Relaxed structures from a DFT study of an adlayer of CH3O on Mo(321)

They can include metastable forms and reference structures, such as a clean host or a free molecule. Learned potentials proposed many of the starting structures, and made any amorphous part.

A slab (C16H48Mo66O16), relaxed in rev-vdW-DF2 with the first 30 atoms held:
146
Lattice="9.9571 0 0 -1.9914 11.1768 0 0 0 27.5" pbc="T T F"
Mo 0 0 6
Mo 7.966 1.863 6
Mo 5.974 3.726 6
Mo 3.983 5.588 6
Mo 1.991 7.451 6
Mo 0 9.314 6
Mo 2.987 0.532 6.841
Mo 0.996 2.395 6.841
Mo 8.961 4.258 6.841
Mo 6.97 6.121 6.841
Mo 4.978 7.983 6.841
Mo 2.987 9.846 6.841
Mo 5.974 1.065 7.683
Mo 3.983 2.927 7.683
Mo 1.991 4.79 7.683
Mo 0 6.653 7.683
Mo 7.966 8.516 7.683
Mo 5.974 10.379 7.683
Mo 8.961 1.597 8.525
Mo 6.97 3.46 8.525
Mo 4.978 5.322 8.525
Mo 2.987 7.185 8.525
Mo 0.996 9.048 8.525
Mo -0.996 10.911 8.525
Mo 3.983 0.266 9.366
Mo 1.991 2.129 9.366
Mo 0 3.992 9.366
Mo 7.966 5.854 9.366
Mo 5.974 7.717 9.366
Mo 3.983 9.58 9.366
Mo 6.979 0.788 10.195
Mo 4.986 2.674 10.205
Mo 2.995 4.533 10.191
Mo 1.014 6.397 10.184
Mo -0.977 8.252 10.207
Mo 6.993 10.106 10.202
Mo 0.038 1.304 11.042
Mo 7.98 3.189 11.026
Mo 5.999 5.041 11.066
Mo 4.019 6.912 11.092
Mo 2.011 8.736 11.077
Mo 0.007 10.623 11.072
Mo -0.991 5.602 11.828
Mo 4.964 0.023 11.863
Mo 2.964 1.877 11.901
Mo 1.028 3.738 11.854
Mo 6.995 7.475 11.912
Mo 4.976 9.323 11.941
Mo 7.936 0.433 12.639
Mo 5.964 2.297 12.728
Mo 2.026 6.035 12.736
Mo 0.014 7.912 12.731
Mo 7.913 9.773 12.69
Mo 4.004 4.16 12.774
Mo 9.017 2.898 13.395
Mo 1.079 10.375 13.434
Mo 0.982 1.099 13.526
Mo 4.991 6.753 13.516
Mo 3.129 8.736 13.624
Mo 7.111 5.119 13.732
O 7.104 3.098 14.328
Mo -0.121 5.285 14.29
Mo 3.872 1.55 14.384
Mo 1.737 3.474 14.444
O 3.029 6.822 14.437
O 5.064 4.883 14.456
Mo 3.993 10.986 14.455
O -0.54 7.461 14.787
O 7.097 9.211 14.811
O 2.388 0.158 15.206
H -1.066 10.014 15.223
H 7.764 1.444 15.284
O 0.291 2.099 15.327
Mo 7.317 7.228 15.353
H 1.281 8.26 15.375
H 7.504 11.11 15.435
C 7.42 2.45 15.553
H 5.063 3.222 15.605
H 2.855 5.197 15.621
C 7.877 10.094 15.602
C 5.159 4.3 15.738
C 2.897 6.283 15.735
O 8.055 5.294 15.818
C 0.311 7.988 15.813
Mo 5.32 8.735 15.892
O 5.002 0.831 16.011
O 2.968 2.713 15.98
H 8.219 3.004 16.026
O 0.786 4.631 16.083
O 5.346 10.768 16.083
H 6.543 2.377 16.194
H 6.118 4.545 16.163
H 1.975 6.639 16.158
H -0.14 8.866 16.248
H 3.743 6.578 16.34
H 4.38 4.678 16.378
O 5.627 6.725 16.478
H 0.413 7.259 16.617
O 3.372 8.783 16.575
C 0.526 10.987 16.583
C 0.312 1.895 16.733
H 7.806 9.806 16.656
H 1.418 10.368 16.711
H 0.373 0.838 16.991
H -0.344 10.445 16.964
H 2.586 0.726 17.163
H 7.761 1.261 17.235
H 9.362 2.294 17.202
H 1.159 2.41 17.171
C 8.068 4.796 17.167
O 8.173 7.53 17.172
C 7.778 0.175 17.31
C 3.297 3.023 17.318
H 8.889 4.094 17.286
C 5.088 0.69 17.417
H 7.139 4.273 17.432
C 0.959 5.028 17.428
H 4.369 2.902 17.512
H 6.804 11.036 17.541
H 3.043 4.057 17.564
H 1.959 5.44 17.637
H 3.425 10.849 17.64
H 0.237 5.812 17.697
H 5.79 1.422 17.85
H 8.2 5.644 17.844
C 2.784 8.47 17.809
H 1.711 8.731 17.795
O 5.85 8.901 17.838
H 4.134 0.843 17.921
H 5.469 5.271 17.948
C 5.566 6.365 17.861
H 2.761 2.381 18.043
H 0.805 4.182 18.122
H 2.834 7.391 18.062
H 5.17 11.078 18.16
H 4.679 6.815 18.318
C -1.416 8.16 18.344
H 6.452 6.688 18.41
H 8.272 9.237 18.392
H -0.314 8.096 18.497
H 3.23 9.017 18.656
H 8.072 7.69 19.236
C 5.636 9.107 19.191
H 4.78 9.769 19.433
H 5.459 8.159 19.742
H 6.529 9.582 19.65

A slab (C16H48Mo66O16), relaxed in rev-vdW-DF2 with the first 30 atoms held:
146
Lattice="9.9571 0 0 -1.9914 11.1768 0 0 0 27.5" pbc="T T F"
Mo 0 0 6
Mo 7.966 1.863 6
Mo 5.974 3.726 6
Mo 3.983 5.588 6
Mo 1.991 7.451 6
Mo 0 9.314 6
Mo 2.987 0.532 6.841
Mo 0.996 2.395 6.841
Mo 8.961 4.258 6.841
Mo 6.97 6.121 6.841
Mo 4.978 7.983 6.841
Mo 2.987 9.846 6.841
Mo 5.974 1.065 7.683
Mo 3.983 2.927 7.683
Mo 1.991 4.79 7.683
Mo 0 6.653 7.683
Mo 7.966 8.516 7.683
Mo 5.974 10.379 7.683
Mo 8.961 1.597 8.525
Mo 6.97 3.46 8.525
Mo 4.978 5.322 8.525
Mo 2.987 7.185 8.525
Mo 0.996 9.048 8.525
Mo -0.996 10.911 8.525
Mo 3.983 0.266 9.366
Mo 1.991 2.129 9.366
Mo 0 3.992 9.366
Mo 7.966 5.854 9.366
Mo 5.974 7.717 9.366
Mo 3.983 9.58 9.366
Mo 6.98 0.788 10.195
Mo 4.986 2.674 10.205
Mo 2.995 4.533 10.191
Mo 1.015 6.397 10.184
Mo -0.977 8.252 10.207
Mo 6.993 10.106 10.202
Mo 0.038 1.304 11.042
Mo 7.98 3.189 11.026
Mo 6 5.041 11.067
Mo 4.019 6.912 11.092
Mo 2.011 8.736 11.077
Mo 0.007 10.623 11.072
Mo -0.991 5.602 11.828
Mo 4.964 0.024 11.863
Mo 2.964 1.878 11.902
Mo 1.028 3.739 11.855
Mo 6.995 7.475 11.911
Mo 4.977 9.323 11.941
Mo 7.936 0.434 12.639
Mo 5.965 2.297 12.728
Mo 2.027 6.035 12.736
Mo 0.015 7.912 12.732
Mo 7.913 9.773 12.691
Mo 4.005 4.161 12.775
Mo 9.017 2.899 13.394
Mo 1.079 10.375 13.433
Mo 0.982 1.099 13.527
Mo 4.992 6.753 13.517
Mo 3.13 8.736 13.622
Mo 7.113 5.123 13.736
O 7.104 3.1 14.326
Mo -0.12 5.285 14.291
Mo 3.874 1.549 14.385
Mo 1.738 3.473 14.444
O 3.03 6.822 14.436
O 5.064 4.884 14.458
Mo 3.99 10.986 14.454
O -0.535 7.461 14.789
O 7.099 9.21 14.81
O 2.387 0.16 15.204
H -1.064 10.011 15.223
H 7.766 1.447 15.28
O 0.29 2.099 15.326
Mo 7.321 7.228 15.357
H 1.286 8.262 15.375
H 7.508 11.109 15.434
C 7.419 2.45 15.551
H 5.064 3.224 15.608
H 2.856 5.196 15.618
C 7.879 10.093 15.601
C 5.16 4.302 15.741
C 2.898 6.282 15.735
O 8.056 5.293 15.821
C 0.317 7.99 15.814
Mo 5.322 8.734 15.892
O 5 0.828 16.015
O 2.969 2.712 15.98
H 8.214 3.006 16.027
O 0.786 4.629 16.082
O 5.346 10.768 16.078
H 6.54 2.373 16.189
H 6.119 4.548 16.165
H 1.976 6.637 16.157
H -0.134 8.868 16.248
H 3.744 6.577 16.34
H 4.381 4.68 16.38
O 5.63 6.727 16.482
H 0.421 7.263 16.62
O 3.38 8.777 16.587
C 0.525 10.988 16.581
C 0.311 1.895 16.733
H 7.807 9.804 16.656
H 1.416 10.368 16.708
H 0.375 0.838 16.99
H -0.346 10.448 16.962
H 2.587 0.727 17.16
H 7.752 1.264 17.23
H 9.36 2.291 17.201
H 1.157 2.413 17.17
C 8.067 4.795 17.17
O 8.18 7.528 17.173
C 7.775 0.178 17.304
C 3.298 3.021 17.319
H 8.887 4.09 17.29
C 5.084 0.684 17.421
H 7.137 4.276 17.436
C 0.959 5.026 17.428
H 4.37 2.898 17.512
H 6.804 11.044 17.534
H 3.046 4.055 17.566
H 1.96 5.436 17.636
H 3.421 10.843 17.644
H 0.238 5.811 17.695
H 8.202 5.642 17.847
C 2.798 8.463 17.823
H 1.739 8.777 17.834
O 5.868 8.906 17.835
H 4.13 0.838 17.924
H 5.786 1.416 17.856
C 5.567 6.372 17.866
H 2.761 2.379 18.042
H 5.458 5.28 17.955
H 2.799 7.377 18.047
H 0.804 4.18 18.121
H 5.17 11.077 18.154
H 4.688 6.835 18.325
C -1.4 8.157 18.343
H 6.46 6.686 18.411
H 8.301 9.237 18.388
H -0.298 8.081 18.496
H 3.285 8.964 18.675
H 8.084 7.696 19.237
C 5.676 9.124 19.188
H 4.802 9.761 19.439
H 6.561 9.636 19.624
H 5.543 8.178 19.755

A slab (C16H48Mo66O16), relaxed in rev-vdW-DF2 with the first 30 atoms held:
146
Lattice="9.9571 0 0 -1.9914 11.1768 0 0 0 27.5" pbc="T T F"
Mo 0 0 6
Mo 7.966 1.863 6
Mo 5.974 3.726 6
Mo 3.983 5.588 6
Mo 1.991 7.451 6
Mo 0 9.314 6
Mo 2.987 0.532 6.841
Mo 0.996 2.395 6.841
Mo 8.961 4.258 6.841
Mo 6.97 6.121 6.841
Mo 4.978 7.983 6.841
Mo 2.987 9.846 6.841
Mo 5.974 1.065 7.683
Mo 3.983 2.927 7.683
Mo 1.991 4.79 7.683
Mo 0 6.653 7.683
Mo 7.966 8.516 7.683
Mo 5.974 10.379 7.683
Mo 8.961 1.597 8.525
Mo 6.97 3.46 8.525
Mo 4.978 5.322 8.525
Mo 2.987 7.185 8.525
Mo 0.996 9.048 8.525
Mo -0.996 10.911 8.525
Mo 3.983 0.266 9.366
Mo 1.991 2.129 9.366
Mo 0 3.992 9.366
Mo 7.966 5.854 9.366
Mo 5.974 7.717 9.366
Mo 3.983 9.58 9.366
Mo 6.979 0.788 10.195
Mo 4.986 2.674 10.205
Mo 2.995 4.533 10.191
Mo 1.014 6.397 10.184
Mo -0.977 8.252 10.207
Mo 6.993 10.106 10.202
Mo 0.037 1.304 11.042
Mo 7.98 3.189 11.026
Mo 6 5.041 11.067
Mo 4.019 6.912 11.092
Mo 2.011 8.736 11.077
Mo 0.007 10.623 11.072
Mo -0.991 5.602 11.828
Mo 4.964 0.024 11.863
Mo 2.964 1.878 11.902
Mo 1.028 3.739 11.854
Mo 6.995 7.475 11.911
Mo 4.976 9.323 11.941
Mo 7.935 0.434 12.639
Mo 5.964 2.297 12.728
Mo 2.026 6.035 12.736
Mo 0.014 7.912 12.732
Mo 7.913 9.773 12.691
Mo 4.004 4.161 12.775
Mo 9.016 2.899 13.395
Mo 1.078 10.375 13.434
Mo 0.981 1.099 13.527
Mo 4.991 6.753 13.516
Mo 3.13 8.736 13.622
Mo 7.112 5.123 13.735
O 7.104 3.1 14.327
Mo -0.121 5.286 14.291
Mo 3.873 1.549 14.385
Mo 1.736 3.473 14.444
O 3.03 6.823 14.436
O 5.064 4.883 14.458
Mo 3.99 10.986 14.454
O -0.536 7.461 14.79
O 7.098 9.211 14.811
O 2.387 0.159 15.205
H -1.066 10.013 15.223
H 7.763 1.446 15.282
O 0.289 2.099 15.326
Mo 7.319 7.228 15.357
H 1.284 8.264 15.374
H 7.505 11.11 15.434
C 7.418 2.45 15.551
H 5.063 3.224 15.608
H 2.855 5.197 15.619
C 7.877 10.094 15.602
C 5.159 4.302 15.741
C 2.897 6.283 15.735
O 8.055 5.293 15.82
C 0.316 7.991 15.814
Mo 5.32 8.734 15.892
O 5 0.829 16.015
O 2.967 2.712 15.98
H 8.215 3.005 16.027
O 0.785 4.629 16.083
O 5.345 10.768 16.08
H 6.54 2.376 16.191
H 6.117 4.548 16.166
H 1.974 6.638 16.157
H -0.136 8.87 16.247
H 3.742 6.578 16.34
H 4.379 4.68 16.38
O 5.628 6.727 16.482
H 0.42 7.264 16.62
O 3.379 8.778 16.588
C 0.524 10.988 16.581
C 0.309 1.895 16.733
H 7.806 9.805 16.656
H 1.415 10.368 16.709
H 0.374 0.838 16.991
H -0.347 10.448 16.962
H 2.586 0.727 17.16
H 7.75 1.263 17.232
H 9.358 2.291 17.2
H 1.155 2.413 17.171
C 8.066 4.795 17.17
O 8.179 7.528 17.173
C 7.774 0.177 17.307
C 3.296 3.022 17.318
H 8.885 4.09 17.289
C 5.083 0.686 17.42
H 7.135 4.276 17.435
C 0.958 5.027 17.428
H 4.368 2.9 17.512
H 6.802 11.044 17.536
H 3.043 4.056 17.565
H 1.958 5.438 17.636
H 3.419 10.844 17.644
H 0.236 5.812 17.695
H 8.201 5.643 17.847
C 2.795 8.463 17.823
H 1.734 8.772 17.83
O 5.865 8.905 17.836
H 4.129 0.84 17.923
H 5.785 1.417 17.855
C 5.565 6.371 17.866
H 2.759 2.38 18.042
H 5.455 5.279 17.955
H 2.801 7.377 18.05
H 0.803 4.182 18.122
H 5.168 11.076 18.156
H 4.685 6.833 18.326
C -1.404 8.157 18.343
H 6.457 6.684 18.412
H 8.296 9.237 18.389
H -0.302 8.082 18.497
H 3.276 8.968 18.676
H 8.079 7.695 19.237
C 5.671 9.123 19.189
H 4.796 9.758 19.439
H 6.554 9.636 19.627
H 5.538 8.176 19.755

A slab (C16H48Mo66O16), relaxed in rev-vdW-DF2 with the first 30 atoms held:
146
Lattice="9.9571 0 0 -1.9914 11.1768 0 0 0 27.5" pbc="T T F"
Mo 0 0 6
Mo 7.966 1.863 6
Mo 5.974 3.726 6
Mo 3.983 5.588 6
Mo 1.991 7.451 6
Mo 0 9.314 6
Mo 2.987 0.532 6.841
Mo 0.996 2.395 6.841
Mo 8.961 4.258 6.841
Mo 6.97 6.121 6.841
Mo 4.978 7.983 6.841
Mo 2.987 9.846 6.841
Mo 5.974 1.065 7.683
Mo 3.983 2.927 7.683
Mo 1.991 4.79 7.683
Mo 0 6.653 7.683
Mo 7.966 8.516 7.683
Mo 5.974 10.379 7.683
Mo 8.961 1.597 8.525
Mo 6.97 3.46 8.525
Mo 4.978 5.322 8.525
Mo 2.987 7.185 8.525
Mo 0.996 9.048 8.525
Mo -0.996 10.911 8.525
Mo 3.983 0.266 9.366
Mo 1.991 2.129 9.366
Mo 0 3.992 9.366
Mo 7.966 5.854 9.366
Mo 5.974 7.717 9.366
Mo 3.983 9.58 9.366
Mo 6.978 0.789 10.195
Mo 4.977 2.673 10.22
Mo 3.004 4.542 10.205
Mo 1.015 6.406 10.157
Mo -0.97 8.258 10.205
Mo 6.994 10.1 10.213
Mo 0.033 1.298 11.035
Mo 7.977 3.182 11.031
Mo 5.995 5.028 11.068
Mo 4.015 6.911 11.101
Mo 2.009 8.744 11.074
Mo 0.008 10.622 11.079
Mo -0.974 5.603 11.808
Mo 4.955 0.003 11.889
Mo 2.955 1.904 11.908
Mo 1.018 3.752 11.868
Mo 6.983 7.458 11.924
Mo 4.966 9.347 11.914
Mo 7.925 0.428 12.656
Mo 5.943 2.292 12.719
Mo 1.972 6.13 12.69
Mo 7.903 9.795 12.7
Mo 3.961 4.234 12.807
Mo 0.049 7.905 12.77
Mo 9.021 2.832 13.366
Mo 1.081 10.385 13.437
Mo 1.001 1.075 13.53
Mo 5.122 6.831 13.454
Mo 3.155 8.665 13.641
Mo 7.293 5.024 13.703
O 7.101 3.057 14.324
O 5.275 4.914 14.346
Mo -0.271 5.473 14.311
Mo 3.826 1.618 14.377
O 2.796 5.211 14.429
Mo 3.973 10.983 14.471
Mo 1.588 3.571 14.569
O 7.097 9.268 14.825
O -0.563 7.575 14.872
O 2.378 0.204 15.199
H 3.676 6.901 15.215
H 7.778 1.458 15.346
O 0.294 2.134 15.31
H -1.058 10.014 15.276
Mo 7.287 7.283 15.357
H 5.08 3.237 15.462
C 2.872 6.184 15.459
H 1.927 6.711 15.521
H 1.193 8.465 15.49
H 7.535 11.146 15.467
C 7.431 2.471 15.572
C 5.165 4.317 15.616
C 7.881 10.121 15.635
Mo 5.285 8.777 15.826
O 7.962 5.338 15.859
C 0.275 8.055 15.935
O 4.996 0.893 15.983
O 2.916 2.767 16.001
H 8.224 3.064 16.006
H 4.288 4.676 16.12
O 0.743 4.764 16.131
O 5.329 10.806 16.105
H 6.562 2.427 16.228
H 6.04 4.547 16.199
H 3.106 5.741 16.43
O 5.51 6.755 16.372
O 3.281 8.797 16.371
H -0.237 8.822 16.496
H 0.495 7.245 16.632
C 0.494 11.07 16.587
C 0.292 1.95 16.731
H 7.784 9.826 16.686
H 1.384 10.457 16.735
H 0.27 0.893 16.987
H -0.377 10.535 16.972
H 2.554 0.824 17.144
H 1.174 2.402 17.17
H 9.369 2.423 17.176
C 7.976 4.841 17.206
O 8.056 7.564 17.214
C 7.765 0.183 17.345
H 7.802 1.27 17.275
C 3.299 3.123 17.313
H 8.81 4.155 17.338
C 5.072 0.752 17.389
H 4.381 3.015 17.462
H 3.043 4.162 17.544
H 7.054 4.302 17.465
C 0.89 5.092 17.497
C 2.699 8.447 17.607
H 3.375 10.901 17.627
H 6.771 10.995 17.597
H 1.866 5.546 17.734
C 5.378 6.381 17.746
H 2.546 7.359 17.716
H 1.706 8.914 17.722
H 5.797 1.461 17.822
H 5.267 5.289 17.816
H 0.13 5.828 17.794
O 5.69 8.904 17.816
H 4.122 0.943 17.887
H 8.085 5.692 17.884
H 2.8 2.497 18.08
H 0.773 4.209 18.152
H 4.477 6.836 18.17
H 5.13 11.112 18.183
H 6.242 6.686 18.342
C 8.382 8.171 18.41
H 3.303 8.777 18.462
H 8.121 9.251 18.463
H -0.479 8.094 18.605
C 5.463 9.086 19.166
H 7.873 7.693 19.274
H 4.597 9.74 19.41
H 6.343 9.565 19.647
H 5.289 8.128 19.704

A slab (C16H48Mo66O16), relaxed in rev-vdW-DF2 with the first 30 atoms held:
146
Lattice="9.9571 0 0 -1.9914 11.1768 0 0 0 27.5" pbc="T T F"
Mo 0 0 6
Mo 7.966 1.863 6
Mo 5.974 3.726 6
Mo 3.983 5.588 6
Mo 1.991 7.451 6
Mo 0 9.314 6
Mo 2.987 0.532 6.841
Mo 0.996 2.395 6.841
Mo 8.961 4.258 6.841
Mo 6.97 6.121 6.841
Mo 4.978 7.983 6.841
Mo 2.987 9.846 6.841
Mo 5.974 1.065 7.683
Mo 3.983 2.927 7.683
Mo 1.991 4.79 7.683
Mo 0 6.653 7.683
Mo 7.966 8.516 7.683
Mo 5.974 10.379 7.683
Mo 8.961 1.597 8.525
Mo 6.97 3.46 8.525
Mo 4.978 5.322 8.525
Mo 2.987 7.185 8.525
Mo 0.996 9.048 8.525
Mo -0.996 10.911 8.525
Mo 3.983 0.266 9.366
Mo 1.991 2.129 9.366
Mo 0 3.992 9.366
Mo 7.966 5.854 9.366
Mo 5.974 7.717 9.366
Mo 3.983 9.58 9.366
Mo 6.982 0.783 10.209
Mo 4.976 2.656 10.182
Mo 3.003 4.524 10.195
Mo 1.025 6.394 10.181
Mo -0.975 8.262 10.193
Mo 6.99 10.101 10.201
Mo 0.043 1.308 11.028
Mo 7.976 3.182 11.009
Mo 5.995 5.04 11.041
Mo 4.024 6.912 11.101
Mo 2.007 8.755 11.091
Mo 0.012 10.628 11.086
Mo -0.968 5.62 11.775
Mo 4.975 0.011 11.948
Mo 2.971 1.857 11.944
Mo 0.992 3.719 11.859
Mo 6.998 7.462 11.908
Mo 4.966 9.342 11.979
Mo 7.989 0.485 12.618
Mo 6.058 2.349 12.664
Mo 2.01 6.032 12.725
Mo 0.009 7.91 12.726
Mo 7.918 9.787 12.669
Mo 3.935 4.127 12.753
Mo 9.026 2.931 13.388
Mo 7.13 4.934 13.484
Mo 5.058 6.725 13.531
Mo 1.061 10.404 13.484
Mo 0.98 1.113 13.556
Mo 3.079 8.643 13.624
Mo -0.154 5.299 14.247
O 5.142 4.8 14.355
O 3.09 6.742 14.405
Mo 1.754 3.531 14.454
Mo 3.9 1.554 14.572
O 6.03 1.863 14.646
Mo 3.809 10.886 14.746
O -0.558 7.498 14.783
O 7.155 9.265 14.755
O 2.298 0.322 15.212
Mo 7.317 7.249 15.229
H -1.074 10.107 15.246
O 0.139 2.184 15.266
H 7.327 3.317 15.318
H 1.176 8.416 15.329
H 7.46 11.162 15.432
H 7.849 1.624 15.496
C 7.002 2.306 15.581
C 7.859 10.157 15.593
H 4.906 3.268 15.682
C 5.09 4.336 15.685
O 7.936 5.281 15.675
C 2.825 6.379 15.738
Mo 5.406 8.757 15.74
H 2.761 5.292 15.762
C 0.233 8.111 15.801
O 3.304 9.044 15.889
H 1.869 6.784 16.018
O 2.86 2.796 16.073
H 6.03 4.557 16.15
O 0.729 4.738 16.071
O 5.399 10.819 16.128
H 4.302 4.829 16.219
H -0.259 8.984 16.213
O 5.577 6.723 16.294
O 4.788 0.664 16.393
H 3.618 6.745 16.378
C 2.229 0.127 16.64
H 6.571 2.292 16.583
H 0.384 7.426 16.636
H 7.748 9.841 16.638
C -0.021 2.04 16.674
H 1.095 10.72 16.948
H -0.671 10.79 16.944
H 0.005 0.997 16.986
H 8.973 2.444 16.988
C 7.991 4.75 17.011
H 2.246 1.095 17.127
H 8.864 4.118 17.089
O 8.115 7.489 17.128
H 0.769 2.586 17.194
C 2.711 8.98 17.195
H 1.634 9.145 17.159
H 7.112 4.145 17.265
C 3.115 3.289 17.371
C 0.799 5.224 17.4
C 7.637 0.084 17.457
H 7.657 1.173 17.498
H 2.865 4.346 17.459
H 4.172 3.193 17.646
H 1.752 5.729 17.636
H -0.002 5.952 17.584
H 2.891 7.989 17.634
H 8.053 5.583 17.715
C 5.504 6.344 17.677
C 4.843 0.945 17.771
H 5.519 5.251 17.759
O 5.439 8.802 17.752
H 3.168 9.715 17.849
H 6.621 10.891 17.803
H 5.496 1.803 18.02
H 2.523 2.748 18.136
H 0.682 4.404 18.133
H 4.553 6.688 18.108
H 3.846 1.157 18.175
H 4.906 10.915 18.17
H 6.332 6.745 18.261
C 8.356 8.182 18.298
H 5.215 0.098 18.358
H -0.516 8.428 18.407
H 7.798 9.136 18.394
C 5.25 8.876 19.115
H 8.085 7.579 19.195
H 4.193 9.075 19.403
H 5.539 7.937 19.633
H 5.859 9.685 19.573

A slab (C16H48Mo66O16), relaxed in rev-vdW-DF2 with the first 30 atoms held:
146
Lattice="9.9571 0 0 -1.9914 11.1768 0 0 0 27.5" pbc="T T F"
Mo 0 0 6
Mo 7.966 1.863 6
Mo 5.974 3.726 6
Mo 3.983 5.588 6
Mo 1.991 7.451 6
Mo 0 9.314 6
Mo 2.987 0.532 6.841
Mo 0.996 2.395 6.841
Mo 8.961 4.258 6.841
Mo 6.97 6.121 6.841
Mo 4.978 7.983 6.841
Mo 2.987 9.846 6.841
Mo 5.974 1.065 7.683
Mo 3.983 2.927 7.683
Mo 1.991 4.79 7.683
Mo 0 6.653 7.683
Mo 7.966 8.516 7.683
Mo 5.974 10.379 7.683
Mo 8.961 1.597 8.525
Mo 6.97 3.46 8.525
Mo 4.978 5.322 8.525
Mo 2.987 7.185 8.525
Mo 0.996 9.048 8.525
Mo -0.996 10.911 8.525
Mo 3.983 0.266 9.366
Mo 1.991 2.129 9.366
Mo 0 3.992 9.366
Mo 7.966 5.854 9.366
Mo 5.974 7.717 9.366
Mo 3.983 9.58 9.366
Mo 6.979 0.821 10.203
Mo 4.988 2.675 10.203
Mo 2.997 4.54 10.204
Mo 1.006 6.404 10.224
Mo -0.964 8.247 10.209
Mo 6.981 10.132 10.192
Mo 0.036 1.327 11.05
Mo 7.993 3.167 11.082
Mo 6.001 5.043 11.062
Mo 4.006 6.891 11.076
Mo 1.999 8.751 11.123
Mo 0.045 10.617 11.073
Mo 3.037 1.885 11.839
Mo 4.994 9.333 11.837
Mo 4.984 0.021 11.89
Mo 1.018 3.729 11.856
Mo -0.972 5.614 11.883
Mo 7.026 7.441 11.862
Mo 7.984 9.752 12.586
Mo 7.958 0.412 12.757
Mo 5.989 2.284 12.825
Mo 4.032 4.102 12.754
Mo 1.964 5.946 12.752
Mo -0.075 7.776 12.955
Mo 1.034 1.124 13.489
Mo 8.942 2.956 13.496
Mo 7.043 4.862 13.506
Mo 3.031 8.588 13.513
Mo 1.033 10.463 13.491
Mo 5.047 6.775 13.558
Mo 5.893 9.046 14.224
Mo 3.854 1.521 14.446
Mo 1.885 3.316 14.387
O 5.093 4.932 14.431
Mo 3.996 10.824 14.438
Mo -0.296 5.23 14.538
O 3.094 6.717 14.467
H 7.626 9.927 14.525
O 9.12 1.154 14.575
O 7.053 3.026 14.586
O 1.227 8.679 14.582
O -1.364 7.979 14.775
C 8.269 9.246 15.239
H -0.803 9.871 15.324
O 2.29 0.232 15.398
H 2.733 5.082 15.641
O 6.037 7.258 15.599
H 4.928 3.426 15.74
C 2.643 6.177 15.698
C 5.112 4.495 15.778
H 1.592 6.415 15.79
C 9.525 0.919 15.931
H 7.248 1.471 15.887
C 7.192 2.558 15.929
O 0.423 3.71 15.851
O 5.299 10.185 15.916
O 5.056 0.698 15.957
Mo 8.024 6.453 15.997
C 1.416 8.841 16.012
H 0.512 1.431 16.07
O 2.972 2.735 16.069
H 7.634 11.033 16.103
H 6.078 4.716 16.218
H 7.761 9.176 16.216
H 1.893 9.809 16.161
H 4.334 4.978 16.348
H 8.083 3.022 16.352
H 2.102 8.118 16.439
O -0.043 6.272 16.509
H 3.206 6.573 16.549
H 0.447 8.77 16.513
H 6.341 2.816 16.553
H 8.818 1.299 16.662
H 4.421 8.03 16.728
C 2.129 0.087 16.824
C 5.317 7.408 16.85
H -0.679 10.574 17.08
H 5.04 6.428 17.247
H 1.904 1.065 17.26
C 0.297 3.605 17.271
C 5.567 10.248 17.326
H 1.031 10.867 17.302
C 5.097 0.646 17.386
C 3.233 3.185 17.388
O 7.514 5.174 17.357
H 2.914 4.229 17.529
O 8.091 7.939 17.527
H 6.537 9.775 17.531
H 0.461 2.566 17.59
H 4.305 3.137 17.629
H 9.245 3.922 17.566
H 5.982 7.875 17.574
H 7.619 0.117 17.653
H 3.122 10.776 17.745
H 4.218 1.135 17.802
H 5.982 1.184 17.763
H 1.016 4.233 17.797
C 0.465 6.503 17.825
H 1.511 6.166 17.884
H 4.761 9.734 17.882
H 2.7 2.574 18.135
H 0.458 7.57 18.072
O 2.972 8.786 18.293
H 6.069 4.322 18.551
C 6.908 5.045 18.616
H -0.131 5.95 18.564
C 8.041 8.107 18.915
H 6.51 5.995 19.004
H 3.355 6.942 19.216
H -1.354 9.017 19.213
H 7.633 4.641 19.346
H 7 8.23 19.292
C 3.317 8.059 19.399
H 8.484 7.266 19.483
H 4.335 8.308 19.812
H 2.615 8.182 20.263
